Relaxed structures from a DFT study of S on As's site at the As core of the Lomer edge dislocation in GaAs (F-43m)

They can include metastable forms and reference structures, such as a clean host or a free molecule. Learned potentials proposed many of the starting structures, and made any amorphous part.

The defect in the dipole's cell (As279Ga280S, charge +1), relaxed in r2SCAN:
560
Lattice="19.9079 -20.1493 -2.0116 19.9108 20.1493 1.9971 0 0 16.0337" pbc="T T T"
Ga 19.948 -18.008 -0.007
As 22.043 -16.568 -0.008
As 18.072 -16.515 -0.007
Ga 20.437 -12.266 -0.008
Ga 24.438 -12.283 -0.016
Ga 16.547 -12.131 -0.016
Ga 12.629 -11.977 -0.006
As 26.512 -10.884 -0.008
As 22.438 -10.809 0
As 10.615 -10.673 -0.004
As 14.639 -10.674 -0.005
As 18.552 -10.74 -0.005
Ga 8.63 -6.675 -0.003
Ga 12.592 -6.675 -0.004
Ga 16.484 -6.564 0.007
Ga 20.361 -6.454 0.019
Ga 24.387 -6.469 0.001
Ga 28.47 -6.38 -0.01
Ga 32.583 -6.381 -0.012
As 10.612 -5.361 -0.005
As 6.726 -5.223 -0.004
As 14.497 -5.222 -0.004
As 18.346 -5.044 -0.021
As 22.321 -5.038 -0.029
As 26.358 -4.975 -0.011
As 34.692 -4.977 -0.012
As 30.524 -4.857 -0.012
Ga 9.396 -1.238 -0.004
Ga 11.831 -1.237 -0.004
Ga 5.552 -0.824 -0.002
Ga 15.677 -0.819 -0.005
Ga 1.539 -0.745 -0.001
Ga 19.689 -0.733 -0.005
Ga 23.725 -0.695 -0.008
Ga 37.321 -0.701 -0.014
Ga 27.818 -0.62 -0.01
Ga 33.229 -0.623 -0.012
As 19.553 -19.405 1.997
Ga 18.288 -15.098 1.996
Ga 22.259 -15.144 1.995
As 20.328 -13.675 1.999
As 24.343 -13.731 1.992
As 16.484 -13.508 1.992
Ga 18.518 -9.359 2.008
Ga 22.466 -9.364 2.005
Ga 26.51 -9.396 1.998
Ga 10.61 -9.332 2.001
Ga 14.617 -9.333 2.002
As 8.603 -8.016 2.001
As 12.618 -8.015 2
As 16.571 -7.933 2.004
As 20.469 -7.913 1.987
As 24.47 -7.929 1.999
As 28.515 -7.876 1.994
Ga 10.614 -4.028 2
Ga 6.843 -3.863 2.001
Ga 14.382 -3.862 2.002
Ga 18.164 -3.624 2.001
Ga 22.118 -3.601 1.995
Ga 26.221 -3.519 1.995
Ga 34.829 -3.522 1.992
Ga 30.525 -3.363 1.993
As 8.79 -2.511 1.999
As 12.438 -2.511 2
As 5.119 -2.214 2.002
As 16.111 -2.22 1.994
As 20.047 -2.148 1.994
As 24.051 -2.127 1.988
As 36.99 -2.119 1.991
As 28.221 -2.024 1.993
As 32.825 -2.025 1.992
Ga 8.184 1.908 2.002
Ga 13.052 1.91 1.999
Ga 4.054 2.095 2.004
Ga 17.18 2.101 1.997
Ga 21.191 2.149 1.997
Ga 25.128 2.205 1.996
Ga 35.92 2.203 1.99
Ga 28.794 2.68 1.993
Ga 32.26 2.684 1.992
As 10.618 3.105 2
As 6.239 3.467 2.002
As 14.993 3.467 1.998
As 19.098 3.584 1.997
As 23.069 3.637 1.996
As 26.771 3.929 1.994
As 34.284 3.935 1.991
As 30.526 4.278 1.992
Ga 8.606 7.713 2
Ga 12.637 7.716 2
Ga 16.712 7.865 1.998
Ga 20.703 7.899 1.997
Ga 24.597 8.006 1.995
Ga 28.51 8.17 1.994
As 10.617 9.241 2.001
As 14.631 9.264 1.999
As 18.689 9.336 1.998
As 22.611 9.395 1.996
As 26.503 9.47 1.995
Ga 24.643 13.585 1.995
Ga 16.765 13.678 1.999
Ga 20.773 13.672 1.997
As 18.823 15.121 1.997
As 22.785 15.111 1.996
Ga 19.948 -18.004 4
As 22.043 -16.564 4
As 18.072 -16.511 4.001
Ga 24.436 -12.283 4
Ga 20.44 -12.25 4.002
Ga 16.541 -12.141 4.003
Ga 12.626 -11.978 4.004
As 26.515 -10.885 4
As 18.531 -10.755 4.005
As 22.453 -10.812 4.002
As 10.611 -10.674 4.004
As 14.634 -10.679 4.004
Ga 8.629 -6.674 4.005
Ga 12.591 -6.674 4.005
Ga 16.489 -6.561 4.007
Ga 20.365 -6.465 3.998
Ga 24.383 -6.465 4.003
Ga 28.473 -6.378 3.999
Ga 32.584 -6.38 3.997
As 10.61 -5.36 4.005
As 6.725 -5.223 4.005
As 14.497 -5.224 4.005
As 18.35 -5.038 4.002
As 22.319 -5.029 3.999
As 26.359 -4.974 3.999
As 34.694 -4.976 3.996
As 30.527 -4.855 3.997
Ga 9.396 -1.237 4.004
Ga 11.831 -1.237 4.004
Ga 5.552 -0.823 4.007
Ga 15.679 -0.822 4.001
Ga 1.539 -0.745 4.008
Ga 19.689 -0.739 4.002
Ga 23.722 -0.703 3.996
Ga 37.321 -0.7 3.995
Ga 27.818 -0.621 3.998
Ga 33.229 -0.622 3.996
As 7.748 0.53 4.006
As 13.483 0.527 4.002
As 3.675 0.694 4.008
As 17.554 0.694 4
As 21.585 0.743 3.999
As 25.619 0.81 3.997
As 35.427 0.817 3.995
As 29.285 1.342 3.997
As 31.772 1.346 3.996
Ga 10.621 4.63 4.004
Ga 6.404 4.912 4.004
Ga 14.834 4.909 4.003
Ga 18.885 5.008 4.002
Ga 22.851 5.053 4.001
Ga 26.679 5.302 3.999
Ga 34.376 5.313 3.992
Ga 30.526 5.578 3.996
As 8.583 6.212 4.005
As 12.653 6.212 4.004
As 16.796 6.411 4.002
As 20.814 6.475 4.001
As 24.666 6.628 3.999
As 28.515 6.835 3.998
As 32.536 6.84 3.995
Ga 10.622 10.745 4.005
Ga 14.644 10.753 4.004
Ga 18.689 10.781 4.002
Ga 22.611 10.788 4
Ga 26.512 10.816 3.999
As 16.678 12.219 4.003
As 20.671 12.249 4.001
As 24.562 12.217 3.999
As 12.632 12.272 4.004
Ga 22.981 16.523 4
Ga 19.011 16.551 4.002
As 21.092 18 4.001
As 19.552 -19.403 6.005
Ga 18.29 -15.096 6.005
Ga 22.259 -15.142 6.004
As 20.329 -13.673 6.005
As 24.347 -13.736 6.003
As 16.476 -13.517 6.007
Ga 18.526 -9.356 6.006
Ga 22.457 -9.362 6.003
Ga 26.507 -9.393 6.002
Ga 10.609 -9.332 6.008
Ga 14.619 -9.332 6.006
As 8.602 -8.016 6.009
As 12.618 -8.016 6.007
As 16.573 -7.934 6.007
As 20.469 -7.899 6.004
As 24.467 -7.929 6.003
As 28.515 -7.876 6.002
Ga 10.612 -4.027 6.008
Ga 6.843 -3.862 6.009
Ga 14.381 -3.861 6.008
Ga 18.157 -3.618 6.005
Ga 22.127 -3.592 6.004
Ga 26.223 -3.517 6.002
Ga 34.829 -3.521 6.001
Ga 30.527 -3.361 6.001
As 8.789 -2.509 6.008
As 12.436 -2.511 6.009
As 5.118 -2.213 6.011
As 16.107 -2.215 6.006
As 20.047 -2.147 6.005
As 24.057 -2.12 6.003
As 36.99 -2.118 5.999
As 28.223 -2.023 6.002
As 32.826 -2.024 6.001
Ga 8.183 1.91 6.009
Ga 13.053 1.909 6.006
Ga 4.053 2.097 6.012
Ga 17.18 2.099 6.005
Ga 21.191 2.145 6.004
Ga 25.126 2.2 6.004
Ga 35.921 2.206 5.998
Ga 28.795 2.679 6.002
Ga 32.262 2.687 5.998
As 10.618 3.105 6.008
As 6.238 3.47 6.009
As 14.994 3.466 6.007
As 19.098 3.583 6.005
As 23.068 3.634 6.004
As 26.769 3.926 6.002
As 34.286 3.939 5.997
As 30.526 4.279 6
Ga 8.606 7.716 6.01
Ga 12.638 7.716 6.008
Ga 16.712 7.865 6.007
Ga 20.703 7.899 6.005
Ga 24.596 8.006 6.003
Ga 28.507 8.169 6.002
As 10.62 9.241 6.009
As 14.632 9.264 6.008
As 18.689 9.336 6.006
As 22.61 9.395 6.004
As 26.501 9.47 6.003
Ga 24.643 13.585 6.003
Ga 16.765 13.679 6.007
Ga 20.773 13.672 6.006
As 18.823 15.121 6.006
As 22.785 15.112 6.005
Ga 19.948 -18.004 8.01
As 22.043 -16.564 8.009
As 18.072 -16.511 8.009
Ga 24.436 -12.283 8.007
Ga 20.44 -12.25 8.008
Ga 16.541 -12.141 8.01
Ga 12.626 -11.979 8.011
As 26.515 -10.885 8.005
As 18.531 -10.755 8.007
As 22.453 -10.812 8.005
As 10.611 -10.674 8.012
As 14.634 -10.679 8.009
Ga 8.629 -6.674 8.013
Ga 12.591 -6.674 8.01
Ga 16.489 -6.561 8.006
Ga 20.365 -6.465 8.01
Ga 24.383 -6.465 8.003
Ga 28.473 -6.378 8.005
Ga 32.584 -6.38 8.005
As 10.61 -5.36 8.012
As 6.725 -5.223 8.014
As 14.497 -5.224 8.011
As 18.35 -5.038 8.008
As 22.319 -5.029 8.009
As 26.359 -4.974 8.006
As 34.694 -4.976 8.005
As 30.526 -4.855 8.005
Ga 9.396 -1.236 8.013
Ga 11.83 -1.236 8.013
Ga 5.551 -0.822 8.015
Ga 15.678 -0.822 8.011
Ga 1.538 -0.743 8.016
Ga 19.689 -0.739 8.008
Ga 23.723 -0.703 8.01
Ga 37.321 -0.698 8.003
Ga 27.819 -0.62 8.007
Ga 33.229 -0.621 8.005
As 7.747 0.532 8.014
As 13.483 0.528 8.012
As 3.675 0.696 8.016
As 17.554 0.694 8.01
As 21.585 0.744 8.01
As 25.619 0.811 8.011
As 35.427 0.819 8.003
As 29.288 1.343 8.006
As 31.775 1.349 8.005
Ga 10.621 4.631 8.012
Ga 6.405 4.91 8.015
Ga 14.834 4.91 8.011
Ga 18.885 5.008 8.009
Ga 22.85 5.052 8.008
Ga 26.678 5.302 8.006
Ga 34.371 5.307 8.004
Ga 30.524 5.577 8.005
As 8.584 6.212 8.013
As 12.654 6.212 8.012
As 16.796 6.411 8.011
As 20.814 6.475 8.009
As 24.665 6.628 8.007
As 28.514 6.835 8.006
As 32.534 6.837 8.004
Ga 10.622 10.746 8.013
Ga 14.645 10.754 8.012
Ga 18.689 10.781 8.011
Ga 22.611 10.788 8.008
Ga 26.512 10.815 8.007
As 16.679 12.219 8.011
As 20.671 12.249 8.009
As 24.562 12.217 8.007
As 12.632 12.272 8.012
Ga 22.98 16.523 8.009
Ga 19.011 16.552 8.011
As 21.092 18.001 8.009
As 19.552 -19.405 10.013
Ga 18.288 -15.098 10.014
Ga 22.259 -15.144 10.014
As 20.328 -13.675 10.01
As 24.342 -13.731 10.014
As 16.484 -13.508 10.022
Ga 18.518 -9.359 10.003
Ga 22.467 -9.364 10.003
Ga 26.51 -9.396 10.007
Ga 10.61 -9.332 10.016
Ga 14.617 -9.333 10.011
As 8.603 -8.016 10.018
As 12.618 -8.015 10.014
As 16.571 -7.933 10.009
As 20.47 -7.914 10.021
As 24.471 -7.929 10.007
As 28.515 -7.876 10.009
Ga 10.613 -4.028 10.016
Ga 6.843 -3.863 10.018
Ga 14.382 -3.862 10.013
Ga 18.163 -3.623 10.008
Ga 22.119 -3.6 10.012
Ga 26.221 -3.519 10.009
Ga 34.829 -3.521 10.009
Ga 30.525 -3.362 10.01
As 8.789 -2.51 10.017
As 12.438 -2.511 10.017
As 5.119 -2.213 10.019
As 16.11 -2.219 10.017
As 20.048 -2.147 10.016
As 24.052 -2.127 10.019
As 36.99 -2.118 10.007
As 28.221 -2.023 10.011
As 32.825 -2.024 10.009
Ga 8.183 1.911 10.02
Ga 13.051 1.91 10.015
Ga 4.053 2.097 10.021
Ga 17.179 2.101 10.013
Ga 21.191 2.149 10.012
Ga 25.128 2.205 10.012
Ga 35.921 2.206 10.007
Ga 28.795 2.681 10.01
Ga 32.262 2.687 10.011
As 10.618 3.106 10.017
As 6.238 3.47 10.02
As 14.993 3.467 10.015
As 19.098 3.584 10.014
As 23.069 3.637 10.013
As 26.771 3.93 10.011
As 34.286 3.939 10.012
As 30.526 4.279 10.011
Ga 8.606 7.716 10.017
Ga 12.638 7.716 10.016
Ga 16.712 7.865 10.015
Ga 20.703 7.899 10.013
Ga 24.596 8.006 10.011
Ga 28.507 8.169 10.01
As 10.62 9.241 10.017
As 14.632 9.264 10.016
As 18.689 9.336 10.015
As 22.61 9.395 10.012
As 26.501 9.47 10.011
Ga 24.643 13.585 10.011
Ga 16.765 13.679 10.016
Ga 20.773 13.672 10.014
As 18.823 15.121 10.014
As 22.785 15.112 10.013
Ga 19.948 -18.008 12.018
As 22.043 -16.568 12.016
As 18.072 -16.515 12.017
Ga 20.438 -12.267 12.018
Ga 24.438 -12.283 12.023
Ga 16.547 -12.131 12.029
Ga 12.63 -11.977 12.021
As 26.512 -10.884 12.013
As 22.438 -10.809 12.007
As 10.615 -10.672 12.021
As 14.639 -10.674 12.018
As 18.553 -10.74 12.016
Ga 8.63 -6.675 12.022
Ga 12.592 -6.675 12.018
Ga 16.484 -6.564 12.007
Ga 20.361 -6.451 11.985
Ga 24.387 -6.469 12.005
Ga 28.47 -6.38 12.013
Ga 32.582 -6.381 12.013
As 10.612 -5.361 12.021
As 6.726 -5.223 12.022
As 14.497 -5.222 12.019
As 18.345 -5.043 12.031
As 22.322 -5.037 12.037
As 26.358 -4.975 12.015
As 34.692 -4.977 12.013
As 30.524 -4.857 12.014
Ga 9.396 -1.237 12.021
Ga 11.831 -1.236 12.021
Ga 5.552 -0.823 12.024
Ga 15.676 -0.819 12.017
Ga 1.539 -0.745 12.024
Ga 19.689 -0.733 12.015
Ga 23.725 -0.695 12.015
Ga 37.321 -0.7 12.012
Ga 27.818 -0.62 12.015
Ga 33.229 -0.622 12.013
As 7.748 0.53 12.023
As 13.481 0.528 12.019
As 3.675 0.694 12.024
As 17.553 0.696 12.017
As 21.586 0.747 12.017
As 25.622 0.816 12.016
As 35.427 0.817 12.011
As 29.285 1.343 12.015
As 31.772 1.346 12.014
Ga 10.621 4.631 12.021
Ga 6.403 4.912 12.025
Ga 14.833 4.91 12.019
Ga 18.885 5.009 12.018
Ga 22.851 5.054 12.017
Ga 26.68 5.304 12.015
Ga 34.376 5.313 12.017
Ga 30.527 5.579 12.015
As 8.583 6.213 12.022
As 12.653 6.212 12.021
As 16.796 6.412 12.019
As 20.814 6.476 12.018
As 24.666 6.629 12.016
As 28.516 6.836 12.015
As 32.537 6.84 12.014
Ga 10.622 10.745 12.021
Ga 14.644 10.754 12.02
Ga 18.689 10.781 12.019
Ga 22.611 10.788 12.016
Ga 26.512 10.815 12.015
As 16.678 12.219 12.02
As 20.671 12.249 12.018
As 24.562 12.217 12.016
As 12.632 12.272 12.02
Ga 22.981 16.523 12.017
Ga 19.011 16.552 12.019
As 21.092 18.001 12.017
As 19.552 -19.406 14.022
Ga 18.287 -15.104 14.022
Ga 22.259 -15.15 14.021
As 20.328 -13.681 14.022
As 24.345 -13.739 14.02
As 16.48 -13.517 14.024
Ga 18.521 -9.362 14.022
Ga 22.485 -9.4 14.021
Ga 26.496 -9.405 14.019
Ga 10.621 -9.331 14.025
Ga 14.639 -9.335 14.023
As 8.61 -8.017 14.026
As 12.636 -8.015 14.024
As 16.596 -7.914 14.023
S 20.467 -7.901 14.021
As 24.445 -7.916 14.02
As 28.5 -7.877 14.019
Ga 10.613 -4.028 14.025
Ga 6.843 -3.863 14.026
Ga 14.381 -3.862 14.024
Ga 18.156 -3.608 14.022
Ga 22.125 -3.576 14.021
Ga 26.222 -3.518 14.019
Ga 34.829 -3.522 14.017
Ga 30.525 -3.363 14.018
As 8.79 -2.511 14.025
As 12.438 -2.511 14.025
As 5.119 -2.214 14.028
As 16.105 -2.213 14.022
As 20.046 -2.14 14.022
As 24.059 -2.115 14.02
As 36.99 -2.119 14.015
As 28.222 -2.023 14.019
As 32.825 -2.025 14.017
Ga 8.184 1.908 14.027
Ga 13.052 1.91 14.024
Ga 4.054 2.095 14.029
Ga 17.18 2.101 14.022
Ga 21.191 2.15 14.021
Ga 25.128 2.206 14.021
Ga 35.92 2.203 14.015
Ga 28.794 2.681 14.019
Ga 32.261 2.684 14.018
As 10.619 3.105 14.025
As 6.239 3.467 14.027
As 14.993 3.467 14.024
As 19.098 3.585 14.022
As 23.069 3.637 14.021
As 26.771 3.93 14.019
As 34.284 3.935 14.018
As 30.526 4.279 14.018
Ga 8.606 7.713 14.027
Ga 12.637 7.716 14.025
Ga 16.712 7.865 14.023
Ga 20.703 7.9 14.022
Ga 24.597 8.007 14.02
Ga 28.51 8.17 14.019
As 10.617 9.241 14.025
As 14.631 9.264 14.024
As 18.689 9.336 14.023
As 22.611 9.395 14.02
As 26.503 9.471 14.02
Ga 24.643 13.585 14.02
Ga 16.765 13.679 14.024
Ga 20.773 13.672 14.022
As 18.823 15.121 14.023
As 22.785 15.111 14.021
As 7.748 0.53 16.031
As 13.482 0.528 16.028
As 3.675 0.694 16.033
As 17.553 0.696 16.026
As 21.585 0.747 16.025
As 25.622 0.816 16.025
As 35.427 0.816 16.02
As 29.285 1.343 16.023
As 31.772 1.346 16.021
Ga 10.622 4.629 16.03
Ga 6.407 4.907 16.031
Ga 14.834 4.91 16.028
Ga 18.885 5.009 16.027
Ga 22.851 5.054 16.026
Ga 26.679 5.304 16.024
Ga 34.371 5.308 16.021
Ga 30.525 5.578 16.022
As 8.584 6.211 16.03
As 12.653 6.212 16.029
As 16.796 6.412 16.028
As 20.814 6.476 16.026
As 24.666 6.629 16.024
As 28.516 6.836 16.023
As 32.536 6.839 16.021
Ga 10.614 10.743 16.03
Ga 14.641 10.753 16.029
Ga 18.688 10.781 16.027
Ga 22.613 10.789 16.025
Ga 26.517 10.816 16.024
As 16.676 12.218 16.028
As 20.671 12.249 16.026
As 24.565 12.216 16.024
As 12.626 12.272 16.029
Ga 22.981 16.523 16.026
Ga 19.011 16.551 16.027
As 21.092 18 16.026
